Relaxed point defects in HfSe2Cl2 (C2/m)

Each is one defect in a periodic cell, named by the atoms that it adds and removes. Nearby atoms may have rearranged, and its site needn't be the most stable one. Unless it was free, the lattice is the bulk crystal's, which may come from another functional.

One Hf vacancy (Cl20Hf9Se20, charge +2), loosely relaxed in r2SCAN+rVV10:
49
Lattice="-9.1088 0 6.0546 -6.9094 -6.0635 -6.4721 6.9094 -6.0635 6.4721" pbc="T T T"
Se -6.988 -6.022 -4.58
Se -9.51 -6.056 -2.299
Se -3.1 -6.031 -1.984
Cl -4.418 -9.532 -1.667
Cl -4.365 -2.565 -1.68
Se -11.463 -6.04 -1.033
Se -4.971 -6.078 -0.719
Hf -9.556 -7.793 -0.196
Hf -9.546 -4.305 -0.189
Hf -3.234 -4.037 -0.109
Hf -3.066 -8.252 -0.027
Se -14.251 -6.015 0.202
Se -7.646 -6.07 0.724
Se -1.44 -6.084 0.675
Cl -8.564 -9.603 1.193
Cl -8.477 -2.555 1.248
Cl -5.359 -8.759 1.279
Cl -5.252 -3.315 1.33
Cl 1.254 -8.796 1.42
Cl 1.184 -3.416 1.532
Cl -2.003 -2.711 1.524
Cl -2.205 -9.349 1.798
Se -3.361 -6.023 1.859
Se -9.607 -6.08 1.965
Se 0.496 -6.079 4.087
Se -5.751 -6.024 4.189
Cl -6.905 -9.351 4.253
Cl -10.295 -3.418 4.516
Cl -7.107 -2.711 4.526
Cl -10.364 -8.799 4.632
Cl -3.857 -3.316 4.721
Cl -3.751 -8.759 4.773
Cl -0.633 -2.554 4.803
Cl -0.547 -9.603 4.86
Se -1.465 -6.07 5.329
Se -7.672 -6.084 5.373
Se 5.136 -6.017 5.844
Hf -6.044 -8.25 6.078
Hf -9.11 -1.825 6.051
Hf 0.446 -7.793 6.247
Hf 0.435 -4.305 6.24
Hf -5.876 -4.039 6.158
Se -4.139 -6.078 6.77
Se 2.353 -6.039 7.084
Cl -4.692 -9.532 7.718
Cl -4.746 -2.566 7.729
Se -6.011 -6.028 8.036
Se 0.4 -6.056 8.35
Se -2.128 -6.024 10.624

One Hf vacancy (Cl20Hf9Se20, charge -2), relaxed in r2SCAN+rVV10:
49
Lattice="-9.1088 0 6.0546 -6.9094 -6.0635 -6.4721 6.9094 -6.0635 6.4721" pbc="T T T"
Se -7.054 -6.061 -4.591
Se -9.553 -6.052 -2.388
Se -3.251 -5.974 -2.285
Cl -4.435 -9.526 -1.602
Cl -4.312 -2.561 -1.549
Se -11.496 -6.022 -1.098
Se -5.142 -6.121 -0.928
Hf -9.626 -7.8 -0.254
Hf -9.581 -4.293 -0.246
Hf -3.142 -7.908 -0.107
Hf -3.241 -4.362 -0.126
Se -14.272 -6.052 0.261
Se -7.697 -6.067 0.569
Se -1.335 -6.081 0.726
Cl -8.542 -9.513 1.228
Cl -5.423 -8.657 1.285
Cl -5.271 -3.42 1.325
Cl -8.426 -2.634 1.271
Cl -2.075 -2.705 1.4
Cl 1.306 -8.673 1.493
Cl 1.153 -3.501 1.539
Cl -2.317 -9.353 1.581
Se -9.629 -6.089 1.888
Se -3.29 -6.022 2.013
Se -5.817 -6.024 4.04
Se 0.516 -6.088 4.165
Cl -6.794 -9.357 4.47
Cl -10.268 -3.497 4.51
Cl -10.418 -8.669 4.556
Cl -7.036 -2.707 4.648
Cl -3.839 -3.42 4.727
Cl -0.568 -9.514 4.826
Cl -3.687 -8.658 4.766
Cl -0.684 -2.633 4.78
Se -7.775 -6.084 5.321
Se -1.414 -6.066 5.485
Se 5.169 -6.04 5.791
Hf -9.109 -1.898 6.051
Hf -5.969 -7.912 6.157
Hf -5.871 -4.364 6.175
Hf 0.516 -7.8 6.306
Hf 0.47 -4.292 6.298
Se -3.972 -6.123 6.981
Se 2.386 -6.023 7.146
Cl -4.801 -2.561 7.597
Cl -4.676 -9.528 7.654
Se -5.865 -5.977 8.334
Se 0.447 -6.051 8.439
Se -2.06 -6.076 10.627

One Hf vacancy (Cl20Hf9Se20, charge -4), relaxed in r2SCAN+rVV10:
49
Lattice="-9.1088 0 6.0546 -6.9094 -6.0635 -6.4721 6.9094 -6.0635 6.4721" pbc="T T T"
Se -6.58 -6.533 -4.078
Se -9.521 -6.047 -2.395
Se -3.237 -5.956 -2.183
Cl -4.428 -9.474 -1.577
Cl -4.311 -2.611 -1.526
Se -11.578 -6.06 -1.036
Se -5.111 -6.087 -0.805
Hf -9.661 -7.794 -0.283
Hf -9.615 -4.325 -0.292
Hf -3.127 -7.875 -0.063
Hf -3.184 -4.336 -0.028
Se -14.31 -5.83 0.218
Se -7.723 -6.075 0.564
Se -1.313 -6.084 0.835
Cl -8.544 -9.502 1.231
Cl -8.418 -2.669 1.239
Cl -5.398 -8.661 1.322
Cl 1.139 -3.559 1.385
Cl -5.26 -3.411 1.377
Cl -2.071 -2.626 1.444
Cl 1.286 -8.57 1.489
Cl -2.269 -9.388 1.564
Se -9.674 -6.079 1.866
Se -3.276 -6.034 2.106
Se -5.833 -6.035 3.945
Se 0.562 -6.078 4.185
Cl -6.841 -9.388 4.484
Cl -10.398 -8.566 4.558
Cl -7.039 -2.633 4.603
Cl -3.713 -8.661 4.73
Cl -10.252 -3.558 4.665
Cl -3.849 -3.414 4.677
Cl -0.568 -9.501 4.822
Cl -0.692 -2.668 4.812
Se -7.799 -6.085 5.212
Se -1.388 -6.074 5.489
Se 5.206 -5.828 5.824
Hf -5.985 -7.876 6.113
Hf -5.928 -4.338 6.08
Hf -9.109 -1.625 6.051
Hf 0.55 -7.793 6.335
Hf 0.503 -4.324 6.344
Se -4.001 -6.089 6.86
Se 2.465 -6.057 7.087
Cl -4.683 -9.475 7.628
Cl -4.803 -2.612 7.576
Se -5.88 -5.961 8.233
Se 0.412 -6.047 8.449
Se -2.524 -6.537 10.122

One Hf vacancy (Cl20Hf9Se20, charge -3, atomic moments summing to 0.6 μB), relaxed in r2SCAN+rVV10:
49
Lattice="-9.1088 0 6.0546 -6.9094 -6.0635 -6.4721 6.9094 -6.0635 6.4721" pbc="T T T"
Se -6.712 -6.33 -4.234
Se -9.554 -6.032 -2.39
Se -3.241 -5.957 -2.206
Cl -4.429 -9.494 -1.586
Cl -4.319 -2.598 -1.527
Se -11.527 -6.054 -1.073
Se -5.117 -6.101 -0.831
Hf -9.641 -7.804 -0.271
Hf -9.603 -4.302 -0.263
Hf -3.125 -7.893 -0.069
Hf -3.201 -4.338 -0.049
Se -14.23 -5.955 0.202
Se -7.719 -6.069 0.572
Se -1.317 -6.085 0.801
Cl -8.541 -9.512 1.223
Cl -5.402 -8.667 1.311
Cl -8.429 -2.642 1.255
Cl 1.153 -3.524 1.432
Cl -5.266 -3.406 1.37
Cl 1.294 -8.627 1.48
Cl -2.06 -2.657 1.453
Cl -2.277 -9.38 1.58
Se -9.668 -6.087 1.871
Se -3.273 -6.029 2.08
Se -5.835 -6.03 3.97
Se 0.555 -6.086 4.179
Cl -6.835 -9.38 4.467
Cl -10.408 -8.624 4.566
Cl -10.263 -3.52 4.619
Cl -7.05 -2.658 4.598
Cl -3.71 -8.669 4.738
Cl -3.844 -3.409 4.683
Cl -0.571 -9.512 4.829
Cl -0.683 -2.641 4.794
Se -7.794 -6.085 5.246
Se -1.393 -6.068 5.479
Se 5.124 -5.953 5.849
Hf -5.988 -7.895 6.118
Hf -5.909 -4.341 6.1
Hf -9.108 -1.715 6.054
Hf 0.529 -7.804 6.322
Hf 0.49 -4.301 6.313
Se -3.995 -6.104 6.884
Se 2.414 -6.052 7.123
Cl -4.683 -9.496 7.636
Cl -4.793 -2.599 7.577
Se -5.873 -5.964 8.255
Se 0.444 -6.032 8.44
Se -2.391 -6.326 10.288

One Cl vacancy (Cl19Hf10Se20, charge +1), relaxed in r2SCAN+rVV10:
49
Lattice="-9.1088 0 6.0546 -6.9094 -6.0635 -6.4721 6.9094 -6.0635 6.4721" pbc="T T T"
Se -7.113 -6.15 -4.354
Se -9.59 -6.045 -2.358
Se -3.193 -6.099 -2.254
Cl -4.353 -9.531 -1.592
Cl -4.35 -2.651 -1.616
Se -11.52 -6.012 -1.042
Se -5.122 -6.096 -0.933
Hf -9.601 -7.788 -0.219
Hf -9.587 -4.293 -0.242
Hf -3.217 -7.837 -0.124
Hf -3.215 -4.345 -0.127
Hf -0.214 -10.558 -0.035
Hf -0.026 -1.852 -0.007
Se -14.235 -6.039 0.466
Se -7.703 -6.037 0.598
Se -1.283 -6.102 0.672
Cl -8.462 -2.61 1.248
Cl -8.45 -9.467 1.279
Cl -5.224 -8.717 1.339
Cl -5.255 -3.453 1.307
Cl -1.952 -9.464 1.445
Cl -2.064 -2.71 1.397
Cl 1.158 -3.44 1.519
Se -9.642 -6.02 1.902
Se -3.203 -6.095 2.004
Se -5.799 -5.964 3.944
Se 0.539 -6.063 4.165
Cl -10.293 -8.768 4.531
Cl -10.243 -3.484 4.513
Cl -3.766 -8.651 4.637
Cl -7.045 -2.612 4.646
Cl -3.836 -3.371 4.73
Cl -0.619 -9.508 4.81
Cl -0.64 -2.616 4.829
Cl -7.189 -9.414 5.061
Se -7.704 -6.055 5.316
Se 4.926 -6.205 5.548
Se -1.39 -6.069 5.481
Hf -5.646 -7.677 5.999
Hf -5.867 -4.237 6.147
Hf 0.514 -7.819 6.305
Hf 0.501 -4.308 6.307
Se -3.917 -5.926 7.015
Se 2.409 -6.065 7.134
Cl -4.777 -9.408 7.593
Cl -4.769 -2.582 7.668
Se -5.933 -6.123 8.217
Se 0.479 -6.059 8.446
Se -2.176 -6.133 10.377

One Cl vacancy (Cl19Hf10Se20, charge -1), loosely relaxed in r2SCAN+rVV10:
49
Lattice="-9.1088 0 6.0546 -6.9094 -6.0635 -6.4721 6.9094 -6.0635 6.4721" pbc="T T T"
Se -7.137 -6.13 -4.4
Se -9.637 -6.049 -2.365
Se -3.173 -6.093 -2.237
Cl -4.342 -2.709 -1.662
Cl -4.336 -9.482 -1.637
Se -5.13 -6.098 -0.963
Se -11.541 -6.031 -1.015
Hf -9.597 -7.792 -0.22
Hf -9.604 -4.292 -0.241
Hf -0.191 -10.57 -0.107
Hf -3.232 -7.834 -0.112
Hf -3.24 -4.341 -0.114
Se -14.226 -6.024 0.485
Se -7.69 -6.03 0.569
Se -1.316 -6.094 0.739
Cl -8.466 -2.628 1.219
Cl -8.431 -9.434 1.255
Cl -5.235 -8.752 1.284
Cl -5.282 -3.421 1.252
Cl -1.968 -9.488 1.402
Cl -2.088 -2.674 1.366
Cl 1.134 -3.374 1.562
Se -9.6 -6.028 1.909
Se -3.301 -6.087 2.016
Se -5.782 -5.983 4.048
Se 0.684 -6.085 4.087
Cl -10.272 -8.721 4.534
Cl -10.223 -3.518 4.533
Cl -3.799 -8.695 4.691
Cl -7.011 -2.664 4.716
Cl -0.645 -9.533 4.773
Cl -3.836 -3.366 4.765
Cl -0.644 -2.576 4.794
Cl -7.166 -9.376 5.126
Se -7.698 -6.061 5.438
Se 4.923 -6.196 5.496
Se -1.511 -6.032 5.481
Hf -9.117 -1.835 6.007
Hf 0.468 -7.747 6.196
Hf -5.606 -7.599 6.201
Hf 0.472 -4.376 6.196
Hf -5.815 -4.319 6.294
Se 2.423 -6.079 7.024
Se -3.734 -5.959 6.955
Cl -4.766 -9.47 7.665
Cl -4.744 -2.553 7.716
Se -6.119 -6.136 8.322
Se 0.415 -6.057 8.364
Se -2.037 -6.137 10.34

One Cl vacancy (Cl19Hf10Se20, charge -2, atomic moments summing to 0.6 μB), loosely relaxed in r2SCAN+rVV10:
49
Lattice="-9.1088 0 6.0546 -6.9094 -6.0635 -6.4721 6.9094 -6.0635 6.4721" pbc="T T T"
Se -7.059 -6.122 -4.402
Se -9.528 -6.06 -2.365
Se -3.195 -6.091 -2.132
Cl -4.315 -9.47 -1.503
Cl -4.331 -2.703 -1.53
Se -11.515 -6.041 -1.125
Se -5.135 -6.089 -0.813
Hf -9.616 -4.291 -0.261
Hf -9.61 -7.804 -0.231
Hf -0.221 -10.593 -0.149
Hf -3.188 -7.775 0.039
Hf -3.2 -4.38 0.031
Se -14.197 -6.016 0.394
Se -7.741 -6.033 0.645
Se -1.225 -6.089 0.747
Cl -8.505 -2.622 1.234
Cl -8.468 -9.45 1.279
Cl -5.242 -8.738 1.402
Cl -5.286 -3.415 1.37
Cl -2.054 -2.651 1.429
Cl -1.928 -9.492 1.461
Cl 1.155 -3.364 1.462
Se -9.739 -6.029 1.878
Se -3.345 -6.057 2.178
Se -5.641 -5.979 3.814
Se 0.7 -6.07 4.193
Cl -10.282 -8.704 4.574
Cl -3.753 -8.722 4.582
Cl -10.259 -3.509 4.551
Cl -7.053 -2.638 4.593
Cl -3.806 -3.353 4.683
Cl -0.599 -9.512 4.846
Cl -7.163 -9.441 4.937
Cl -0.599 -2.597 4.868
Se -7.809 -6.1 5.389
Se -1.418 -6.037 5.482
Se 4.822 -6.178 5.606
Hf -5.695 -7.608 5.888
Hf -9.151 -1.799 5.962
Hf -5.886 -4.349 6.05
Hf 0.526 -7.753 6.334
Hf 0.534 -4.365 6.337
Se -3.838 -5.982 6.883
Se 2.477 -6.077 7.162
Cl -4.815 -9.422 7.511
Cl -4.781 -2.623 7.596
Se -6.057 -6.148 8.1
Se 0.344 -6.053 8.469
Se -2.076 -6.131 10.303

One interstitial Hf atom (Cl20Hf11Se20, charge +2), loosely relaxed in r2SCAN+rVV10:
51
Lattice="-9.1088 0 6.0546 -6.9094 -6.0635 -6.4721 6.9094 -6.0635 6.4721" pbc="T T T"
Se -7.193 -6.165 -4.199
Hf -5.001 -7.47 -3.372
Se -2.88 -6.154 -2.444
Se -9.536 -6.036 -2.441
Cl -4.31 -9.485 -1.811
Cl -4.384 -2.651 -1.727
Se -11.535 -6.061 -1
Se -5.248 -6.142 -1.04
Hf -9.542 -7.716 -0.351
Hf -9.608 -4.256 -0.307
Hf -3.172 -7.788 -0.166
Hf -3.264 -4.264 -0.22
Hf 0.022 -10.33 0.037
Hf -0.078 -1.72 -0.004
Se -13.983 -6.132 0.377
Se -7.633 -6.027 0.399
Se -1.367 -6.01 0.658
Cl -8.492 -9.467 1.136
Cl -5.252 -8.715 1.157
Cl -5.307 -3.477 1.178
Cl -8.453 -2.618 1.204
Cl -2.184 -2.632 1.326
Cl -2.082 -9.474 1.369
Cl 1.143 -8.739 1.559
Cl 0.992 -3.425 1.67
Se -9.679 -6.076 1.773
Se -3.36 -6.033 1.885
Se -5.904 -6.055 4.049
Se 0.466 -6.068 4.08
Cl -10.185 -8.716 4.548
Cl -10.271 -3.404 4.513
Cl -0.557 -2.642 4.621
Cl -7.04 -9.532 4.699
Cl -0.698 -9.441 4.69
Cl -3.888 -8.667 4.692
Cl -7.113 -2.671 4.744
Cl -3.891 -3.416 4.826
Se -7.834 -6.088 5.367
Se -1.468 -6.056 5.389
Se 5.026 -6.009 5.646
Hf -5.892 -7.835 6.17
Hf 0.452 -7.826 6.203
Hf -5.929 -4.361 6.184
Hf 0.438 -4.355 6.229
Se 2.38 -6.072 6.997
Se -4.007 -6.033 7.035
Cl -4.727 -9.465 7.654
Cl -5.042 -2.614 7.832
Se -5.964 -6.101 8.308
Se 0.471 -6.066 8.347
Se -2.096 -6.036 10.462

One interstitial Hf atom (Cl20Hf11Se20, charge +4), loosely relaxed in r2SCAN+rVV10:
51
Lattice="-9.1088 0 6.0546 -6.9094 -6.0635 -6.4721 6.9094 -6.0635 6.4721" pbc="T T T"
Se -7.044 -6.191 -4.251
Hf -5.064 -7.741 -3.334
Se -9.806 -5.99 -2.499
Se -3.095 -6.2 -2.412
Cl -4.252 -9.573 -1.742
Cl -4.408 -2.73 -1.672
Se -5.103 -6.15 -1.074
Se -11.531 -6.039 -0.917
Hf -9.493 -7.678 -0.386
Hf -9.62 -4.202 -0.305
Hf -3.155 -7.814 -0.083
Hf -0.098 -1.756 -0.087
Hf -3.265 -4.135 0.002
Se -7.612 -5.929 0.322
Se -14.145 -6.162 0.469
Se -1.396 -5.976 0.671
Cl -8.457 -9.422 1.061
Cl -5.239 -8.712 1.169
Cl -8.463 -2.598 1.201
Cl -2.031 -9.503 1.335
Cl -5.327 -3.444 1.281
Cl -2.172 -2.523 1.416
Cl 1.16 -8.814 1.509
Cl 0.935 -3.518 1.606
Se -9.402 -6.094 1.82
Se -3.36 -6.044 1.96
Se 0.495 -6.1 4.069
Se -5.886 -6.048 4.055
Cl -10.198 -8.603 4.463
Cl -10.331 -3.444 4.545
Cl -0.423 -2.574 4.533
Cl -7.019 -9.522 4.613
Cl -0.728 -9.438 4.662
Cl -3.892 -8.653 4.694
Cl -7.119 -2.671 4.736
Cl -3.876 -3.373 4.877
Se -7.828 -6.111 5.357
Se -1.456 -6.025 5.355
Se 5.054 -5.978 5.619
Hf -9.093 -10.206 5.882
Hf -5.877 -7.84 6.169
Hf 0.43 -7.828 6.204
Hf -5.944 -4.391 6.19
Hf 0.477 -4.386 6.218
Se 2.38 -6.1 7.005
Se -4.014 -6.027 7.061
Cl -4.714 -9.49 7.675
Cl -5.141 -2.602 7.897
Se -5.985 -6.134 8.313
Se 0.458 -6.055 8.338
Se -2.083 -6.052 10.398

One interstitial Hf atom (Cl20Hf11Se20, charge -2), loosely relaxed in r2SCAN+rVV10:
51
Lattice="-9.1088 0 6.0546 -6.9094 -6.0635 -6.4721 6.9094 -6.0635 6.4721" pbc="T T T"
Se -7.039 -6.011 -4.362
Se -2.996 -5.954 -2.443
Se -9.531 -6.163 -2.212
Cl -3.805 -9.287 -2.001
Cl -4.437 -2.664 -1.788
Se -5.165 -6.095 -0.97
Se -11.609 -5.984 -0.976
Hf -3.106 -7.632 -0.295
Hf -3.276 -4.271 -0.315
Hf -9.558 -4.407 -0.084
Hf -9.78 -7.611 0.03
Se -14.088 -6.063 0.43
Se -7.624 -6.21 0.499
Se -1.295 -5.904 0.572
Cl -2.039 -9.397 1.248
Cl -5.229 -8.757 1.234
Cl -5.241 -3.282 1.165
Cl -8.414 -2.698 1.34
Cl -2.111 -2.549 1.27
Cl 1.251 -8.746 1.428
Cl -8.717 -9.378 1.582
Cl 1.094 -3.47 1.573
Se -3.25 -5.963 1.875
Se -9.831 -5.979 2.123
Se -0.124 -6.818 3.563
Hf 1.313 -4.881 3.773
Se -5.623 -6.033 4.057
Cl -10.212 -3.317 4.477
Cl -6.868 -9.462 4.635
Cl -9.952 -8.519 4.554
Cl -3.736 -8.717 4.828
Cl -0.213 -3.146 4.79
Cl -6.981 -2.691 4.796
Cl -0.663 -9.666 4.907
Cl -3.7 -3.37 4.904
Se -7.625 -6.054 5.292
Se 5.097 -5.965 5.55
Se -1.722 -6.035 5.681
Hf -9.023 -10.354 5.982
Se 2.09 -5.812 6.042
Hf -9.131 -1.639 6.012
Hf -5.751 -7.805 6.193
Hf 0.302 -7.771 6.186
Hf -5.701 -4.392 6.232
Hf 0.104 -4.489 7.121
Se -3.731 -6.041 7.165
Cl -4.722 -9.437 7.736
Cl -4.918 -2.539 7.701
Se -6.128 -6.12 8.338
Se 0.453 -6.279 8.76
Se -1.982 -6.062 10.321

One interstitial Hf atom (Cl20Hf11Se20, charge -4), loosely relaxed in r2SCAN+rVV10:
51
Lattice="-9.1088 0 6.0546 -6.9094 -6.0635 -6.4721 6.9094 -6.0635 6.4721" pbc="T T T"
Se -7.317 -6.074 -4.133
Hf -5.094 -7.234 -3.306
Se -2.858 -6.079 -2.511
Se -9.587 -6.078 -2.446
Cl -4.312 -9.35 -1.917
Cl -4.373 -2.663 -1.761
Se -11.623 -6.08 -1.043
Se -5.362 -6.056 -0.996
Hf -9.631 -7.717 -0.291
Hf -3.223 -7.658 -0.296
Hf -9.632 -4.389 -0.287
Hf -3.269 -4.435 -0.316
Hf -0.026 -1.6 0.129
Hf 0.021 -10.493 0.155
Se -13.912 -6.068 0.428
Se -7.645 -6.079 0.473
Se -1.326 -6.031 0.712
Cl -5.3 -8.759 1.034
Cl -8.496 -9.498 1.128
Cl -5.313 -3.409 1.117
Cl -8.466 -2.664 1.154
Cl -2.114 -9.423 1.344
Cl -2.16 -2.683 1.317
Cl 1.132 -8.723 1.596
Cl 1.071 -3.289 1.746
Se -9.685 -6.083 1.869
Se -3.363 -6.05 1.903
Se 0.668 -6.052 3.996
Se -5.855 -6.096 4.087
Cl -10.232 -3.362 4.546
Cl -10.191 -8.748 4.571
Cl -0.642 -2.635 4.648
Cl -0.702 -9.521 4.68
Cl -3.886 -8.734 4.734
Cl -3.845 -3.431 4.749
Cl -7.036 -9.478 4.777
Cl -7.047 -2.694 4.852
Se -7.805 -6.054 5.432
Se -1.623 -6.107 5.417
Se 4.992 -6.032 5.591
Hf 0.42 -7.776 6.064
Hf 0.345 -4.454 6.095
Hf -5.858 -7.777 6.295
Hf -5.779 -4.453 6.258
Se -3.812 -6.109 6.933
Se 2.369 -6.052 6.924
Cl -4.74 -9.518 7.688
Cl -4.778 -2.651 7.703
Se 0.418 -6.093 8.268
Se -6.101 -6.05 8.358
Se -2.074 -6.049 10.464

One interstitial Hf atom (Cl20Hf11Se20, charge +3, atomic moments summing to 0.7 μB), loosely relaxed in r2SCAN+rVV10:
51
Lattice="-9.1088 0 6.0546 -6.9094 -6.0635 -6.4721 6.9094 -6.0635 6.4721" pbc="T T T"
Se -7.109 -6.179 -4.254
Hf -5.012 -7.605 -3.363
Se -9.639 -6.008 -2.463
Se -2.976 -6.167 -2.412
Cl -4.282 -9.527 -1.785
Cl -4.395 -2.689 -1.704
Se -5.187 -6.15 -1.077
Se -11.534 -6.051 -0.997
Hf -9.515 -7.692 -0.364
Hf -9.611 -4.24 -0.297
Hf -3.166 -7.796 -0.129
Hf -3.259 -4.201 -0.116
Hf -0.083 -1.737 -0.057
Se -14.049 -6.148 0.417
Se -7.617 -5.99 0.412
Se -1.38 -5.997 0.676
Cl -8.484 -9.443 1.106
Cl -5.248 -8.711 1.157
Cl -5.309 -3.457 1.225
Cl -8.458 -2.608 1.207
Cl -2.064 -9.492 1.344
Cl -2.175 -2.579 1.362
Cl 1.148 -8.779 1.535
Cl 0.967 -3.471 1.635
Se -9.574 -6.077 1.798
Se -3.37 -6.038 1.916
Se -5.893 -6.05 4.056
Se 0.467 -6.079 4.076
Cl -10.191 -8.66 4.505
Cl -10.293 -3.429 4.526
Cl -0.499 -2.596 4.589
Cl -7.035 -9.523 4.657
Cl -0.705 -9.452 4.69
Cl -3.886 -8.662 4.702
Cl -7.114 -2.676 4.735
Cl -3.883 -3.398 4.865
Se -7.83 -6.101 5.364
Se -1.47 -6.045 5.381
Se 5.038 -5.999 5.617
Hf -9.096 -10.27 5.985
Hf -5.884 -7.839 6.172
Hf 0.439 -7.825 6.206
Hf -5.938 -4.378 6.192
Hf 0.445 -4.366 6.225
Se 2.375 -6.08 6.994
Se -4.013 -6.031 7.056
Cl -4.727 -9.486 7.661
Cl -5.094 -2.592 7.872
Se -5.979 -6.119 8.315
Se 0.466 -6.056 8.345
Se -2.085 -6.042 10.424

One interstitial Hf atom (Cl20Hf11Se20, charge +1, atomic moments summing to 0.7 μB), loosely relaxed in r2SCAN+rVV10:
51
Lattice="-9.1088 0 6.0546 -6.9094 -6.0635 -6.4721 6.9094 -6.0635 6.4721" pbc="T T T"
Se -7.235 -6.167 -4.189
Hf -4.992 -7.38 -3.381
Se -2.826 -6.155 -2.456
Se -9.532 -6.038 -2.474
Cl -4.326 -9.46 -1.828
Cl -4.386 -2.634 -1.739
Se -11.551 -6.062 -1.06
Se -5.279 -6.143 -1.023
Hf -9.541 -7.674 -0.354
Hf -9.61 -4.309 -0.306
Hf -3.277 -4.303 -0.28
Hf -3.175 -7.782 -0.193
Hf -0.07 -1.72 0.017
Hf 0.037 -10.37 0.097
Se -13.949 -6.134 0.338
Se -7.611 -6.029 0.435
Se -1.366 -6.017 0.651
Cl -8.496 -9.466 1.128
Cl -5.254 -8.724 1.152
Cl -5.308 -3.468 1.158
Cl -8.462 -2.618 1.19
Cl -2.187 -2.67 1.303
Cl -2.089 -9.463 1.377
Cl 1.144 -8.725 1.575
Cl 1.01 -3.408 1.68
Se -9.658 -6.077 1.807
Se -3.366 -6.033 1.866
Se -5.897 -6.054 4.065
Se 0.452 -6.064 4.073
Cl -10.265 -3.395 4.502
Cl -10.18 -8.752 4.571
Cl -0.575 -2.64 4.626
Cl -7.039 -9.524 4.718
Cl -0.694 -9.449 4.691
Cl -3.879 -8.662 4.712
Cl -7.115 -2.691 4.742
Cl -3.888 -3.423 4.847
Se -7.826 -6.087 5.385
Se -1.48 -6.056 5.383
Se 5.026 -6.018 5.658
Hf -5.883 -7.838 6.183
Hf 0.441 -7.828 6.196
Hf -5.923 -4.352 6.203
Hf 0.424 -4.344 6.22
Se 2.367 -6.067 6.985
Se -4.002 -6.032 7.053
Cl -4.734 -9.481 7.656
Cl -5.036 -2.603 7.828
Se -5.958 -6.102 8.326
Se 0.459 -6.063 8.338
Se -2.095 -6.036 10.478

One interstitial Hf atom (Cl20Hf11Se20, charge -3, atomic moments summing to 0.7 μB), loosely relaxed in r2SCAN+rVV10:
51
Lattice="-9.1088 0 6.0546 -6.9094 -6.0635 -6.4721 6.9094 -6.0635 6.4721" pbc="T T T"
Se -7.328 -6.102 -4.159
Hf -5.091 -7.225 -3.308
Se -2.843 -6.105 -2.484
Se -9.592 -6.076 -2.446
Cl -4.302 -9.344 -1.922
Cl -4.367 -2.668 -1.776
Se -11.615 -6.073 -1.057
Se -5.359 -6.08 -0.977
Hf -9.633 -7.713 -0.29
Hf -3.213 -7.7 -0.256
Hf -9.632 -4.377 -0.289
Hf -3.283 -4.39 -0.314
Hf -0.033 -1.643 0.091
Hf 0.038 -10.446 0.151
Se -13.911 -6.088 0.407
Se -7.653 -6.073 0.482
Se -1.342 -6.023 0.701
Cl -5.285 -8.773 1.043
Cl -8.499 -9.494 1.122
Cl -5.316 -3.411 1.104
Cl -8.467 -2.659 1.153
Cl -2.172 -2.685 1.298
Cl -2.113 -9.431 1.356
Cl 1.126 -8.726 1.609
Cl 1.059 -3.281 1.758
Se -9.68 -6.078 1.867
Se -3.386 -6.04 1.888
Se 0.662 -6.05 3.989
Se -5.858 -6.094 4.088
Cl -10.237 -3.372 4.533
Cl -10.18 -8.746 4.59
Cl -0.626 -2.622 4.643
Cl -0.699 -9.524 4.673
Cl -3.884 -8.726 4.735
Cl -7.033 -9.478 4.789
Cl -3.844 -3.429 4.756
Cl -7.065 -2.71 4.845
Se -7.795 -6.059 5.445
Se -1.63 -6.102 5.412
Se 5.012 -6.023 5.604
Hf 0.402 -7.773 6.059
Hf 0.336 -4.454 6.093
Hf -5.84 -7.772 6.3
Hf -5.769 -4.454 6.26
Se -3.804 -6.102 6.94
Se 2.358 -6.06 6.913
Cl -4.743 -9.521 7.692
Cl -4.8 -2.633 7.709
Se 0.42 -6.093 8.267
Se -6.096 -6.047 8.368
Se -2.049 -6.039 10.479

One interstitial Se atom (Cl20Hf10Se21, charge +2), loosely relaxed in r2SCAN+rVV10:
51
Lattice="-9.1088 0 6.0546 -6.9094 -6.0635 -6.4721 6.9094 -6.0635 6.4721" pbc="T T T"
Se -6.873 -5.98 -4.305
Se -9.593 -6.102 -2.599
Se -3.072 -5.986 -2.036
Cl -4.349 -2.624 -1.554
Cl -4.459 -9.167 -1.482
Se -11.553 -6.114 -1.348
Se -5.039 -5.935 -0.783
Hf -9.615 -4.359 -0.495
Hf -9.663 -7.794 -0.39
Hf -0.007 -10.303 0.042
Hf -3.152 -4.212 0.047
Hf -0.028 -1.655 0.025
Hf -3.168 -7.717 0.092
Se -7.699 -6.066 0.343
Se -14.108 -6.012 0.368
Se -1.284 -5.955 1.018
Cl -8.52 -2.691 1.077
Cl -8.53 -9.405 1.186
Cl -5.316 -8.626 1.449
Cl -5.294 -3.315 1.41
Cl -2.077 -9.455 1.5
Cl 1.236 -8.721 1.542
Cl -2.107 -2.476 1.472
Cl 1.08 -3.257 1.562
Se -9.603 -6.036 1.687
Se -3.282 -5.96 2.212
Se 2.991 -5.168 2.857
Se -6.135 -5.978 4.049
Se 0.754 -5.885 4.276
Cl -7.129 -9.47 4.546
Cl -3.873 -8.727 4.518
Cl -0.624 -9.45 4.605
Cl -10.252 -3.398 4.639
Cl -0.741 -2.651 4.643
Cl -10.27 -8.572 4.676
Cl -7.098 -2.622 4.666
Cl -3.89 -3.549 4.762
Se -1.318 -6.038 5.435
Se -7.756 -6.082 5.72
Se 4.975 -5.968 5.735
Hf -5.861 -7.938 6.021
Hf 0.464 -7.955 6.222
Hf -5.948 -4.206 6.239
Hf 0.437 -4.035 6.297
Se -3.974 -6.151 6.751
Se 2.244 -5.983 7.112
Cl -4.764 -9.792 7.359
Cl -4.776 -2.448 7.582
Se 0.26 -6.04 8.254
Se -5.05 -7.178 8.58
Se -2.246 -5.969 10.42
